Relaxed surfaces of NbSeBr3 (P2/c)

Miller indices refer to the conventional cell with roughly a = 6.9 Å, b = 7.1 Å, c = 12.7 Å, beta = 98.4°. A slab's termination, or an adsorbate's site, needn't be the most stable one. Unless it was free, the lattice is the bulk crystal's, which may come from another functional.

A (010) slab (24 Br, 8 Nb and 8 Se atoms), relaxed in r2SCAN+rVV10:
40
Lattice="6.6044 0 0 1.9773 12.3806 0 0 0 27.4359" pbc="T T F"
Se 1.483 2.487 7.397
Se 6.11 3.703 7.397
Br 4.342 0.916 8.214
Br 3.251 5.274 8.214
Br 6.627 6.718 8.957
Br 2.943 11.853 8.957
Nb 6.434 1.855 9.279
Nb 1.159 4.336 9.279
Br 3.044 8.575 9.778
Br 6.526 9.996 9.778
Br 2.067 2.391 10.711
Br 5.526 3.8 10.711
Nb 7.416 8.052 11.219
Nb 2.155 10.519 11.219
Br 5.659 0.537 11.548
Br 1.934 5.653 11.548
Br 5.33 7.107 12.304
Br 4.24 11.464 12.304
Se 2.464 8.667 13.102
Se 7.107 9.904 13.102
Se 1.475 2.477 14.333
Se 6.118 3.713 14.333
Br 4.341 0.917 15.132
Br 3.252 5.273 15.132
Br 6.647 6.728 15.888
Br 2.923 11.843 15.888
Nb 6.427 1.862 16.217
Nb 1.166 4.329 16.217
Br 3.055 8.581 16.725
Br 6.515 9.99 16.725
Br 2.055 2.385 17.658
Br 5.538 3.805 17.658
Nb 7.422 8.045 18.156
Nb 2.148 10.526 18.156
Br 5.638 0.528 18.479
Br 1.955 5.663 18.479
Br 5.331 7.107 19.222
Br 4.239 11.464 19.222
Se 2.471 8.678 20.039
Se 7.099 9.893 20.039

A (110) slab (36 Br, 12 Nb and 12 Se atoms), relaxed in r2SCAN+rVV10:
60
Lattice="9.5666 0 0 1.365 12.463 0 0 0 30.5475" pbc="T T F"
Br 2.046 10.651 7.373
Se 9.588 7.926 7.781
Br 0.844 4.763 8.842
Br 1.578 1.422 8.969
Se 8.284 8.984 9.363
Nb 1.239 9.577 9.484
Br 2.886 7.587 9.561
Br 4.178 4.134 10.075
Nb 9.87 7.005 10.173
Br 9.797 11.881 10.328
Br 3.419 10.771 10.678
Nb 1.972 3.189 10.81
Br 7.66 5.994 10.858
Br 8.936 2.6 11.335
Nb 1.022 0.631 11.502
Se 3.516 1.222 11.737
Br 10.318 8.744 12.024
Br 1.44 5.449 12.113
Br 6.945 10.242 12.148
Se 5.077 7.403 12.542
Se 2.144 2.311 13.237
Br 5.835 4.233 13.637
Br 1.704 11.905 13.634
Br 6.556 0.931 13.75
Se 3.727 8.453 14.107
Nb 6.229 9.061 14.273
Br 7.888 7.088 14.373
Br 9.177 3.703 14.905
Nb 5.31 6.492 14.946
Br 5.226 11.381 15.112
Br 8.414 10.255 15.436
Nb 6.965 2.681 15.601
Br 3.098 5.47 15.642
Br 4.387 2.085 16.174
Nb 6.046 0.111 16.274
Se 8.548 0.719 16.44
Br 5.719 8.241 16.798
Br 6.44 4.939 16.91
Br 2.369 9.73 16.913
Se 10.131 6.862 17.311
Se 7.198 1.769 18.006
Br 1.268 3.724 18.434
Br 6.695 11.393 18.399
Br 1.957 0.428 18.524
Se 8.759 7.95 18.811
Nb 1.686 8.542 19.046
Br 3.339 6.573 19.212
Br 4.615 3.179 19.69
Nb 0.737 5.983 19.738
Br 10.221 10.864 19.87
Br 3.843 9.755 20.22
Nb 2.405 2.167 20.374
Br 8.097 5.038 20.473
Br 9.389 1.585 20.986
Nb 2.835 12.058 21.064
Se 3.991 0.188 21.185
Br 1.13 7.75 21.578
Br 1.864 4.41 21.705
Se 2.687 1.246 22.767
Br 2.027 10.984 23.174

A (100) slab (24 Br, 8 Nb and 8 Se atoms), relaxed in r2SCAN+rVV10:
40
Lattice="6.9211 0 0 0 12.5375 0 0 0 26.0602" pbc="T T F"
Br 1.969 4.582 7.315
Br 4.952 10.851 7.315
Br 6.521 1.601 8.065
Br 0.4 7.87 8.065
Se 2.901 1.621 8.767
Br 5.591 4.823 8.76
Se 4.02 7.89 8.767
Br 1.33 11.092 8.76
Nb 0.981 3.404 9.293
Nb 5.94 9.673 9.293
Nb 0.975 0.75 10.237
Nb 5.946 7.018 10.237
Br 1.308 5.599 10.76
Br 5.613 11.868 10.76
Se 2.834 2.543 10.88
Se 4.087 8.812 10.88
Br 6.445 2.529 11.409
Br 0.476 8.798 11.409
Br 4.903 5.758 12.175
Br 2.018 12.027 12.175
Br 2.018 3.655 13.885
Br 4.903 9.923 13.885
Br 6.445 0.615 14.651
Br 0.476 6.884 14.651
Se 2.834 0.601 15.18
Se 4.087 6.87 15.18
Br 5.613 3.814 15.301
Br 1.308 10.083 15.301
Nb 0.975 2.394 15.823
Nb 5.946 8.663 15.823
Nb 5.94 6.009 16.768
Nb 0.981 12.277 16.768
Se 2.901 1.523 17.293
Br 1.33 4.59 17.301
Se 4.02 7.792 17.293
Br 5.591 10.859 17.301
Br 6.521 1.543 17.995
Br 0.4 7.812 17.995
Br 4.952 4.83 18.745
Br 1.969 11.099 18.745

A (11-1) slab (36 Br, 12 Nb and 12 Se atoms), relaxed in r2SCAN+rVV10:
60
Lattice="9.5666 0 0 -3.1944 12.8252 0 0 0 29.4232" pbc="T T F"
Br 1.962 12.313 7.406
Br -0.917 5.786 7.634
Br 6.117 3.244 7.764
Se -0.021 9.885 8.807
Nb 6.614 5.452 9.012
Br 6.033 7.872 8.994
Br 3.956 5.087 9.467
Br 3.387 1.715 9.721
Nb 1.193 12.07 9.767
Se -1.323 11.45 9.889
Br 6.576 0.811 10.407
Nb 5.538 3.267 10.425
Se 8.034 3.901 10.582
Br 2.852 10.254 10.559
Br 0.83 7.34 10.986
Nb 0.281 9.929 11.368
Se 6.584 5.431 11.568
Br 0.527 0.802 12.021
Br 1.564 4.324 12.335
Br 4.17 7.371 12.388
Br -1.922 9.215 12.387
Br 0.722 12.226 12.44
Br 4.837 2.839 12.829
Nb 1.966 6.636 13.4
Se 5.047 11.13 13.454
Br 1.424 9.217 13.763
Br -0.6 6.297 14.172
Nb 9.405 0.49 14.438
Br 8.426 2.967 14.362
Se 3.706 12.692 14.526
Se 3.561 5.122 14.897
Nb 1.057 4.499 14.985
Br 2.036 2.021 15.061
Br -1.698 11.517 15.252
Br 5.844 8.596 15.66
Se 2.221 6.684 15.969
Nb 5.302 11.178 16.023
Br 5.625 2.149 16.594
Br 6.545 5.587 16.983
Br -0.377 8.599 17.036
Br 3.097 10.443 17.035
Br 8.898 0.664 17.088
Br 0.369 4.187 17.402
Se 0.684 12.383 17.855
Nb 6.987 7.884 18.055
Br 6.438 10.474 18.438
Se 2.428 1.087 18.841
Br 4.415 7.56 18.864
Nb 4.924 1.722 18.998
Br 3.886 4.177 19.016
Se -0.976 6.364 19.535
Br 7.075 3.273 19.702
Nb 6.075 5.744 19.656
Br 3.312 12.727 19.956
Br 1.235 9.942 20.429
Nb 0.654 12.362 20.411
Se 7.289 7.929 20.616
Br 4.346 1.745 21.66
Br -1.382 12.027 21.789
Br 5.306 5.501 22.017

A (111) slab (36 Br, 12 Nb and 12 Se atoms), relaxed in r2SCAN+rVV10:
60
Lattice="9.5666 0 0 -3.6422 13.8501 0 0 0 28.6774" pbc="T T F"
Br -2.001 12.43 7.35
Br -1.586 9.027 7.92
Br 0.785 1.801 8.355
Se 0.017 5.207 8.443
Br 2.046 7.904 9.058
Br 4.141 0.949 9.236
Nb -2.317 10.808 9.5
Nb -1.634 13.541 9.665
Br 5.369 12.537 9.845
Se 0.085 11.519 9.902
Br 2.846 4.238 10.006
Se -1.308 5.649 10.28
Nb 0.261 3.492 10.357
Br 7.618 2.305 10.645
Nb 1.213 6.14 10.632
Br 6.18 9.096 10.98
Br 1.356 1.322 11.642
Br 2.914 10.347 11.682
Se -1.352 11.92 11.675
Br 3.398 6.815 12.183
Br 0.224 8.01 12.247
Se 5.07 3.022 12.719
Br 0.707 4.464 12.703
Br 2.194 13.503 12.683
Br 6.932 5.839 13.328
Br 5.541 12.554 13.667
Nb 2.41 8.714 13.766
Nb 3.33 11.364 14.007
Se 4.912 9.231 14.127
Br 7.88 2.102 14.32
Br 0.753 10.605 14.358
Se 3.721 3.477 14.55
Nb 5.303 1.344 14.67
Nb 6.223 3.994 14.911
Br 3.092 0.153 15.01
Br 1.701 6.868 15.35
Br -1.641 8.243 15.974
Se 3.563 9.685 15.959
Br 2.797 13.054 15.995
Br -1.157 4.697 16.431
Br 5.235 5.893 16.495
Se 0.418 0.787 17.002
Br 5.719 2.36 16.996
Br -2.29 11.385 17.035
Br 2.453 3.611 17.698
Nb 7.42 6.567 18.045
Br 1.015 10.402 18.033
Nb -1.195 9.216 18.32
Se 0.375 7.059 18.398
Br 5.787 8.469 18.672
Br 3.264 0.17 18.832
Se 8.548 1.189 18.776
Nb -2.942 13.017 19.013
Nb 1.383 1.9 19.178
Br 4.492 11.758 19.442
Br 6.586 4.803 19.619
Se -0.951 7.5 20.234
Br -1.718 10.906 20.323
Br 0.652 3.681 20.758
Br 1.067 0.277 21.328

A (011) slab (24 Br, 8 Nb and 8 Se atoms), relaxed in r2SCAN+rVV10:
40
Lattice="6.6044 0 0 1.9773 14.1839 0 0 0 25.3076" pbc="T T F"
Br 4.554 1.115 7.352
Br 5.719 4.396 7.438
Br 1.013 0.065 8.004
Br 3.213 10.343 8.249
Br 6.615 11.989 8.191
Se 6.067 8.542 8.319
Nb 6.619 2.37 8.571
Br 2.246 3.48 8.798
Se 1.442 7.485 8.904
Nb 5.351 0.069 9.579
Nb 7.726 10.033 9.626
Se 4.897 2.551 10.43
Br 4.316 6.521 10.443
Nb 6.411 7.869 10.867
Br 5.232 13.857 10.938
Se 0.302 1.527 11.042
Br 1.911 12.315 10.951
Br 5.494 10.263 11.141
Br 0.937 5.636 11.791
Br 2.045 9.05 11.823
Br 4.56 4.459 13.485
Br 5.668 7.873 13.517
Br 1.11 3.245 14.166
Se 6.302 11.982 14.266
Br 4.693 1.194 14.356
Nb 6.798 5.64 14.441
Br 3.35 13.836 14.369
Br 2.288 6.988 14.865
Se 1.707 10.958 14.878
Nb 5.483 3.476 15.681
Nb 7.858 13.439 15.729
Se 5.162 6.024 16.404
Br 4.358 10.029 16.509
Nb 6.59 11.139 16.737
Se 7.142 4.967 16.989
Br 6.594 1.52 17.117
Br 3.391 3.166 17.058
Br 5.591 13.444 17.304
Br 7.49 9.113 17.87
Br 2.05 12.393 17.956

A (10-1) slab (24 Br, 8 Nb and 8 Se atoms), relaxed in r2SCAN+rVV10:
40
Lattice="6.9211 0 0 0 13.217 0 0 0 30.756" pbc="T T F"
Br 2.093 5.793 7.418
Br 6.789 3.962 9.492
Nb 1.449 5.995 9.791
Br 1.471 8.475 9.781
Br 5.085 0.625 10.424
Se 3.227 4.149 10.357
Br 1.438 1.499 11.613
Se 3.041 5.969 11.798
Br 6.618 6.291 11.844
Nb 1.14 4.131 11.882
Br 0.481 11.569 12.586
Nb 6.028 0.533 12.741
Br 5.725 3.174 12.94
Se 4.098 11.94 13.104
Br 2.061 8.432 13.619
Br 2.033 3.908 14.251
Se 4.132 0.562 14.501
Br 5.621 9.254 14.65
Nb 5.977 11.894 14.865
Br 0.512 0.787 15.056
Br 6.409 6.149 15.7
Nb 0.944 8.26 15.891
Br 1.3 10.9 16.106
Se 2.789 6.374 16.255
Br 4.889 3.028 16.505
Br 4.86 11.721 17.137
Se 2.823 8.214 17.652
Br 1.196 3.763 17.816
Nb 0.893 6.403 18.015
Br 6.44 8.585 18.17
Br 0.303 0.645 18.912
Nb 5.781 2.806 18.874
Se 3.88 0.967 18.958
Br 5.483 5.437 19.143
Br 1.836 6.311 20.332
Se 3.694 2.788 20.399
Nb 5.472 0.941 20.965
Br 5.45 11.678 20.975
Br 0.132 2.974 21.264
Br 4.828 1.143 23.338

A (101) slab (24 Br, 8 Nb and 8 Se atoms), relaxed in r2SCAN+rVV10:
40
Lattice="6.9211 0 0 0 15.064 0 0 0 27.812" pbc="T T F"
Br 4.799 2.151 7.468
Br 6.689 5.021 7.98
Br 4.693 8.157 8.766
Se 3.384 5.039 8.999
Nb 5.247 3.399 9.562
Nb 5.553 6.163 10.033
Br 1.013 7.593 10.062
Br 6.332 10.688 10.843
Br 4.887 1.354 10.952
Br 0.191 4.226 11.176
Se 3.768 4.72 11.266
Se 2.733 10.324 11.329
Br 1.87 13.647 11.339
Br 5.444 7.446 12.329
Nb 0.815 8.949 12.36
Nb 0.909 11.751 12.662
Br 5.559 13.298 12.898
Br 1.828 6.941 13.532
Br 0.533 1.248 13.565
Se 2.762 10.234 13.636
Se 4.159 1.082 14.176
Br 6.388 10.068 14.247
Br 5.093 4.375 14.28
Br 1.362 13.082 14.914
Nb 6.013 14.629 15.15
Nb 6.106 2.367 15.452
Br 1.477 3.87 15.483
Se 4.188 0.992 16.483
Se 3.153 6.596 16.546
Br 5.051 12.733 16.473
Br 6.73 7.09 16.636
Br 2.034 9.963 16.86
Br 0.589 0.629 16.969
Br 5.908 3.723 17.75
Nb 1.368 5.153 17.779
Nb 1.674 7.917 18.25
Se 3.537 6.277 18.813
Br 2.228 3.159 19.046
Br 0.232 6.295 19.832
Br 2.122 9.165 20.344
